Relaxed structures: P4/mmm NbIr(101) on Pnma PtSi(011)

6 cells of NbIr(101) on 2 of PtSi(011), with [010] along [100]; the film is strained by −1.7% and −3.5% in the plane and +2.4% along its normal. The learned potential PET-MAD placed the film on the substrate, for up to three pairs of terminations. DFT then relaxed up to 6 Å on each side of the interface, with the rest of the substrate held and the rest of the film rigid, and the same atoms of each slab alone.

The interface (36 Ir, 36 Nb, 32 Pt and 32 Si atoms), relaxed in r2SCAN+rVV10:
136
Lattice="5.6106 0 0 0 13.8836 0 0 0 38.4" pbc="T T F"
Si 4.641 3.049 6.861
Si 3.775 6.523 6.866
Si 4.641 9.991 6.861
Si 3.775 13.465 6.866
Pt 2.801 1.65 7.674
Pt 5.607 5.12 7.678
Pt 2.801 8.592 7.674
Pt 5.607 12.062 7.678
Pt 5.565 1.035 7.912
Pt 2.845 4.506 7.908
Pt 5.565 7.977 7.912
Pt 2.845 11.448 7.908
Si 1.015 3.086 8.639
Si 1.785 6.557 8.643
Si 1.015 10.027 8.639
Si 1.785 13.499 8.643
Si 3.838 1.318 9.79
Si 4.578 4.788 9.794
Si 3.838 8.26 9.79
Si 4.578 11.73 9.794
Pt 2.805 3.368 10.661
Pt 5.609 6.839 10.663
Pt 2.805 10.31 10.661
Pt 5.609 13.781 10.663
Pt 0.022 2.785 10.925
Pt 2.782 6.256 10.923
Pt 0.022 9.727 10.925
Pt 2.782 13.198 10.923
Si 1.81 1.371 11.798
Si 0.995 4.842 11.798
Si 1.81 8.313 11.798
Si 0.995 11.784 11.798
Si 3.836 3.108 12.854
Si 4.618 6.628 12.861
Si 3.821 10.093 12.863
Si 4.624 13.542 12.883
Pt 2.842 5.19 13.643
Pt 2.829 12.128 13.699
Pt 5.599 1.718 13.773
Pt 5.586 8.712 13.76
Pt 2.796 1.103 13.936
Pt 2.799 8.084 13.942
Pt 0.039 4.604 14.016
Pt 0.014 11.579 14.087
Si 1.82 3.175 14.805
Si 1.034 6.685 14.821
Si 1.791 10.145 14.843
Si 1.038 13.618 14.963
Si 3.864 4.953 15.875
Si 4.713 1.487 16.046
Si 4.673 8.479 16.025
Si 3.875 11.885 16.028
Pt 2.825 7.085 16.64
Pt 2.854 0.083 16.705
Pt 2.897 2.933 16.904
Pt 0.04 3.597 16.933
Pt 5.594 6.358 16.964
Pt 2.75 9.888 17.001
Pt 5.557 10.45 17.078
Pt 0.028 13.389 17.217
Si 1.981 5.07 17.557
Si 1.103 1.71 17.938
Si 1.047 8.232 17.918
Si 1.851 11.966 17.906
Nb 4.003 4.927 19.389
Nb 4.062 0.313 19.473
Nb 4.178 9.527 19.55
Ir 5.53 11.859 19.741
Ir 2.666 2.543 19.796
Ir 5.415 2.611 19.794
Ir 2.68 7.247 19.756
Ir 5.467 7.215 19.779
Nb 1.25 0.212 19.922
Nb 1.186 4.88 19.892
Nb 1.382 9.681 19.929
Ir 2.824 11.875 19.965
Nb 4.053 3.338 22.043
Ir 2.672 5.579 22.021
Nb 4.058 7.922 22.042
Ir 2.695 0.973 22.094
Ir 5.458 0.979 22.055
Ir 5.434 5.593 22.085
Nb 1.257 7.886 22.107
Ir 2.737 10.198 22.139
Ir 5.485 10.212 22.083
Nb 1.315 12.513 22.149
Nb 4.15 12.595 22.12
Nb 1.257 3.251 22.157
Nb 1.277 1.681 24.439
Nb 4.082 1.681 24.439
Ir 2.68 3.995 24.439
Ir 5.485 3.995 24.439
Nb 1.277 6.309 24.439
Nb 4.082 6.309 24.439
Ir 2.68 8.623 24.439
Ir 5.485 8.623 24.439
Nb 1.277 10.937 24.439
Nb 4.082 10.937 24.439
Ir 2.68 13.251 24.439
Ir 5.485 13.251 24.439
Nb 1.277 0.045 26.789
Nb 4.082 0.045 26.789
Ir 2.68 2.359 26.789
Ir 5.485 2.359 26.789
Nb 1.277 4.672 26.789
Nb 4.082 4.672 26.789
Ir 2.68 6.986 26.789
Ir 5.485 6.986 26.789
Nb 1.277 9.3 26.789
Nb 4.082 9.3 26.789
Ir 2.68 11.614 26.789
Ir 5.485 11.614 26.789
Nb 1.276 3.055 29.053
Nb 4.081 3.055 29.053
Nb 1.276 7.683 29.053
Nb 4.081 7.683 29.053
Nb 1.276 12.31 29.053
Nb 4.081 12.31 29.053
Ir 2.679 0.764 29.31
Ir 5.484 0.764 29.31
Ir 2.679 5.392 29.31
Ir 5.484 5.392 29.31
Ir 2.679 10.02 29.31
Ir 5.484 10.02 29.31
Ir 2.682 3.064 31.343
Ir 5.487 3.064 31.343
Ir 2.682 7.692 31.343
Ir 5.487 7.692 31.343
Ir 2.682 12.32 31.343
Ir 5.487 12.32 31.343
Nb 1.276 0.749 31.574
Nb 4.082 0.749 31.574
Nb 1.276 5.377 31.574
Nb 4.082 5.377 31.574
Nb 1.276 10.004 31.574
Nb 4.082 10.004 31.574

The strained slab of P4/mmm NbIr(101) alone (36 Ir and 36 Nb atoms), relaxed in r2SCAN+rVV10:
72
Lattice="5.6106 0 0 0 13.8836 0 0 0 25.6" pbc="T T F"
Nb 1.272 0.921 6.767
Nb 4.077 0.921 6.767
Nb 1.272 5.549 6.767
Nb 4.077 5.549 6.767
Nb 1.272 10.177 6.767
Nb 4.077 10.176 6.767
Ir 2.675 3.24 7.103
Ir 5.48 3.24 7.103
Ir 2.675 7.868 7.103
Ir 5.48 7.868 7.103
Ir 2.675 12.495 7.103
Ir 5.48 12.495 7.103
Ir 2.675 0.926 9.072
Ir 5.48 0.926 9.072
Ir 2.675 5.554 9.072
Ir 5.48 5.554 9.072
Ir 2.675 10.182 9.072
Ir 5.48 10.182 9.072
Nb 1.272 3.244 9.384
Nb 4.078 3.244 9.384
Nb 1.272 7.872 9.384
Nb 4.078 7.872 9.384
Nb 1.272 12.499 9.384
Nb 4.077 12.499 9.384
Nb 1.272 1.627 11.625
Nb 4.077 1.627 11.625
Ir 2.675 3.941 11.625
Ir 5.48 3.941 11.625
Nb 1.272 6.255 11.625
Nb 4.077 6.255 11.625
Ir 2.675 8.569 11.625
Ir 5.48 8.569 11.625
Nb 1.272 10.883 11.625
Nb 4.077 10.883 11.625
Ir 2.675 13.197 11.625
Ir 5.48 13.197 11.625
Ir 2.675 2.305 13.975
Ir 5.48 2.305 13.975
Nb 1.272 4.619 13.975
Nb 4.077 4.619 13.975
Ir 2.675 6.933 13.975
Ir 5.48 6.933 13.975
Nb 1.272 9.246 13.975
Nb 4.077 9.246 13.975
Ir 2.675 11.56 13.975
Ir 5.48 11.56 13.975
Nb 1.272 13.874 13.975
Nb 4.077 13.874 13.975
Nb 1.271 3.001 16.238
Nb 4.076 3.001 16.238
Nb 1.271 7.629 16.238
Nb 4.076 7.629 16.238
Nb 1.271 12.257 16.238
Nb 4.076 12.257 16.238
Ir 2.674 0.71 16.496
Ir 5.479 0.71 16.496
Ir 2.674 5.338 16.496
Ir 5.479 5.338 16.496
Ir 2.674 9.966 16.496
Ir 5.479 9.966 16.496
Ir 2.677 3.011 18.529
Ir 5.482 3.011 18.529
Ir 2.677 7.638 18.529
Ir 5.482 7.638 18.529
Ir 2.677 12.266 18.529
Ir 5.482 12.266 18.529
Nb 1.272 0.695 18.76
Nb 4.077 0.695 18.76
Nb 1.272 5.323 18.76
Nb 4.077 5.323 18.76
Nb 1.272 9.95 18.76
Nb 4.077 9.95 18.76
